Relaxed structures: I-42d SiO2(110) on C2/c Nb2O5(111)

2 cells of SiO2(110) on 1 of Nb2O5(111), with [1-10] along [1-10]; the film is strained by +2.8% and −2.9% in the plane and −0.5% along its normal. The learned potential PET-MAD placed the film on the substrate, for up to three pairs of terminations. DFT then relaxed up to 6 Å on each side of the interface, with the rest of the substrate held and the rest of the film rigid, and the same atoms of each slab alone.

The interface (24 Nb, 104 O and 22 Si atoms), relaxed in r2SCAN+rVV10:
150
Lattice="6.8332 0 0 -0.3883 7.3682 0 0 0 53.76" pbc="T T F"
O -0.254 6.371 7.414
O 2.692 7.025 7.556
O 6.514 2.395 7.857
O 1.671 4.183 7.988
O 4.66 4.442 8.164
Nb -0.199 4.576 8.224
Nb 6.727 0.646 8.404
O 3.405 2.09 8.848
Nb 3.178 3.858 9.15
Nb 3.293 0.105 9.194
O 5.26 0.157 9.36
O 1.313 0.682 9.594
O -0.064 5.028 9.915
O 2.535 5.734 10.099
O 1.753 3.264 10.751
O 4.32 3.903 10.887
O 3.353 1.001 11.377
O 6.299 1.596 11.616
Nb 1.397 1.613 11.668
Nb 1.265 5.206 11.665
O 0.848 6.925 11.975
O 4.806 6.37 12.186
Nb 4.864 0.742 12.55
O -0.214 4.363 12.556
Nb 4.718 4.37 12.585
O 2.693 5.004 12.92
O 1.722 2.103 13.347
O 4.289 2.685 13.475
O 3.504 0.209 14.095
O 6.071 0.791 14.223
O 4.711 5.258 14.65
O 0.795 5.88 14.941
Nb 2.931 2.139 15.007
Nb 2.707 5.877 14.95
O 2.591 3.87 15.375
O 6.547 3.267 15.501
O 1.51 1.257 15.934
Nb 6.431 1.26 15.925
Nb 6.207 4.998 15.868
O 4.427 1.879 16.226
O 3.067 6.347 16.653
O 5.634 6.928 16.78
O 4.849 4.453 17.401
O 0.583 5.034 17.528
O 6.445 2.133 17.956
O 2.529 2.755 18.247
Nb 4.441 2.752 18.256
Nb 4.277 6.382 18.313
O 4.325 0.746 18.68
O 1.448 0.142 18.806
Nb 1.108 1.874 19.174
Nb 0.943 5.504 19.231
O 2.856 5.501 19.24
O 5.773 6.123 19.531
O 4.801 3.222 19.958
O 0.535 3.803 20.086
O 6.583 1.328 20.706
O 2.317 1.909 20.834
O 0.957 6.376 21.261
Nb 5.994 3.271 21.637
Nb 5.785 7.006 21.573
O 3.878 7.019 21.684
O 5.672 5.008 21.953
O 2.778 4.426 22.084
Nb 2.608 2.4 22.519
Nb 2.415 6.115 22.55
O 4.551 2.495 22.658
O 0.665 3.015 22.82
O 6.569 0.154 23.253
O 2.324 0.72 23.415
O 1.138 5.63 24.09
O 3.676 5.903 24.353
O 2.569 3.33 24.491
O 5.793 4.173 24.607
Nb 0.873 0.219 24.971
Nb 0.742 3.939 25.031
Nb 4.273 3.321 25.341
O 4.595 1.468 25.437
O 0.523 2.017 25.356
O 5.939 6.78 25.835
Nb 3.893 7.022 25.799
O 1.985 7.29 26.077
O 0.774 4.376 26.849
O 4.086 3.862 26.953
O 4.077 6.498 27.586
Si 0.61 4.553 28.483
O 6.35 5.715 28.772
Si 5.054 6.686 28.854
O 5.807 0.892 28.966
O 2.072 4.936 29.036
O 0.22 3.14 29.16
Si 6.257 2.031 30.03
O 4.131 6.312 30.12
Si 2.72 5.568 30.372
O 5.071 2.824 30.795
O 1.588 6.58 30.89
O 0.264 1.228 31.158
O 3.107 4.441 31.466
Si 1.339 0.281 31.896
Si 4.523 3.807 31.964
O 2.518 1.254 32.377
O 5.647 4.9 32.385
O 0.377 6.844 33.177
O 4.161 3.012 33.318
Si 2.891 2.086 33.688
Si 6.113 5.77 33.688
O 1.623 2.942 34.209
O 4.845 6.627 34.209
O 3.429 1.102 34.85
O -0.181 4.786 34.85
Si 4.697 0.244 35.37
Si 1.086 3.928 35.37
O 5.886 1.234 35.82
O 2.275 4.919 35.82
O 0.661 3.079 36.675
O 3.883 6.763 36.675
Si 6.307 2.086 37.125
Si 2.696 5.77 37.125
O 5.04 2.942 37.646
O 1.429 6.627 37.646
O 0.013 1.102 38.287
O 3.235 4.786 38.287
Si 1.28 0.244 38.807
Si 4.503 3.928 38.807
O 2.469 1.234 39.257
O 5.692 4.919 39.257
O 4.077 3.079 40.112
O 0.467 6.763 40.112
Si 2.891 2.086 40.562
Si 6.113 5.77 40.562
O 1.623 2.942 41.083
O 4.845 6.627 41.083
O 3.428 1.101 41.727
O -0.183 4.786 41.727
Si 4.702 0.249 42.241
Si 1.091 3.933 42.241
O 5.894 1.239 42.688
O 2.283 4.923 42.688
O 0.668 3.087 43.549
O 3.891 6.771 43.549
Si 6.371 2.032 44.009
Si 2.761 5.716 44.009
O 5.1 2.808 44.641
O 1.489 6.493 44.641
O 0.187 1.018 45.083
O 3.41 4.702 45.083
Si 1.646 0.482 45.476
Si 4.868 4.166 45.476
O 2.677 1.171 46.34
O 5.9 4.855 46.34

The strained slab of I-42d SiO2(110) alone (44 O and 22 Si atoms), relaxed in r2SCAN+rVV10:
66
Lattice="6.8332 0 0 -0.3883 7.3682 0 0 0 33.6" pbc="T T F"
O 4.276 6.616 7.279
Si 4.956 6.917 8.597
O 6.293 5.846 8.928
O 5.931 1.059 8.955
O 2.095 5.053 9.063
Si 0.541 4.777 9.155
O 0.281 3.286 9.568
O 4.09 6.652 10.013
Si 6.221 2.031 10.17
Si 2.819 5.78 10.354
O 4.989 2.801 10.883
O 1.535 6.595 10.929
O 0.181 1.223 11.329
O 3.212 4.643 11.439
Si 1.316 0.289 11.975
Si 4.512 3.863 12.003
O 2.517 1.253 12.43
O 5.689 4.904 12.424
O 0.403 6.836 13.266
O 4.093 3.096 13.358
Si 2.887 2.093 13.738
Si 6.109 5.777 13.738
O 1.619 2.95 14.259
O 4.842 6.634 14.259
O 3.425 1.11 14.9
O -0.185 4.794 14.9
Si 4.693 0.251 15.42
Si 1.082 3.936 15.42
O 5.882 1.242 15.87
O 2.271 4.926 15.87
O 0.657 3.087 16.725
O 3.879 6.771 16.725
Si 6.303 2.093 17.175
Si 2.693 5.777 17.175
O 5.036 2.95 17.696
O 1.425 6.634 17.696
O 0.009 1.11 18.337
O 3.231 4.794 18.337
Si 1.276 0.251 18.857
Si 4.499 3.936 18.857
O 2.466 1.242 19.307
O 5.688 4.926 19.307
O 4.074 3.087 20.162
O 0.463 6.771 20.162
Si 2.887 2.093 20.612
Si 6.109 5.777 20.612
O 1.619 2.95 21.133
O 4.842 6.634 21.133
O 3.424 1.109 21.777
O -0.187 4.793 21.777
Si 4.698 0.256 22.291
Si 1.087 3.94 22.291
O 5.89 1.246 22.738
O 2.279 4.931 22.738
O 0.665 3.095 23.599
O 3.887 6.779 23.599
Si 6.368 2.04 24.059
Si 2.757 5.724 24.059
O 5.096 2.816 24.691
O 1.485 6.5 24.691
O 0.184 1.026 25.133
O 3.406 4.71 25.133
Si 1.642 0.489 25.526
Si 4.865 4.173 25.526
O 2.674 1.179 26.39
O 5.896 4.863 26.39
